Relaxed structures: Im-3m W(111) on I4/mmm Ba4Sb2O(001)

5 cells of W(111) on 3 of Ba4Sb2O(001), with [1-21] along [1-10]; the film is strained by −0.3% and −4.0% in the plane and +2.0% along its normal. The learned potential PET-MAD placed the film on the substrate, for up to three pairs of terminations. DFT then relaxed up to 6 Å on each side of the interface, with the rest of the substrate held and the rest of the film rigid, and the same atoms of each slab alone.

The strained slab of Im-3m W(111) alone (W65), relaxed in r2SCAN+rVV10:
65
Lattice="5.2513 5.2513 0 -10.5025 5.2513 0 0 0 24" pbc="T T F"
W 0.978 1.834 6.666
W -6.374 3.934 6.666
W -2.173 4.984 6.666
W 2.028 6.035 6.666
W -5.323 8.135 6.666
W -1.465 2.546 7.413
W 2.736 3.597 7.413
W -8.817 4.647 7.413
W -4.616 5.697 7.413
W -0.415 6.747 7.413
W -3.916 3.248 8.172
W 0.285 4.298 8.172
W 4.486 5.348 8.172
W -7.066 6.399 8.172
W -2.865 7.449 8.172
W 0.985 1.848 9.204
W -6.367 3.949 9.204
W -2.166 4.999 9.204
W 2.035 6.049 9.204
W -5.316 8.149 9.204
W -1.462 2.555 10.109
W 2.739 3.605 10.109
W -8.814 4.655 10.109
W -4.613 5.705 10.109
W -0.412 6.756 10.109
W -3.912 3.254 11.058
W 0.289 4.305 11.058
W 4.49 5.355 11.058
W -7.063 6.405 11.058
W -2.862 7.455 11.058
W 0.988 1.859 12
W -6.363 3.959 12
W -2.162 5.009 12
W 2.038 6.06 12
W -5.313 8.16 12
W -1.46 2.56 12.932
W 2.74 3.61 12.932
W -8.812 4.66 12.932
W -4.611 5.71 12.932
W -0.41 6.761 12.932
W -3.911 3.26 13.864
W 0.29 4.311 13.864
W 4.491 5.361 13.864
W -7.061 6.411 13.864
W -2.86 7.462 13.864
W 0.995 1.864 14.798
W -6.357 3.964 14.798
W -2.156 5.014 14.798
W 2.045 6.065 14.798
W -5.306 8.165 14.798
W -1.454 2.565 15.763
W 2.747 3.615 15.763
W -8.805 4.665 15.763
W -4.604 5.715 15.763
W -0.403 6.766 15.763
W -3.904 3.264 16.594
W 0.297 4.314 16.594
W 4.498 5.364 16.594
W -7.055 6.414 16.594
W -2.854 7.465 16.594
W 1.012 1.879 17.346
W -6.34 3.98 17.346
W -2.139 5.03 17.346
W 2.062 6.08 17.346
W -5.29 8.181 17.346
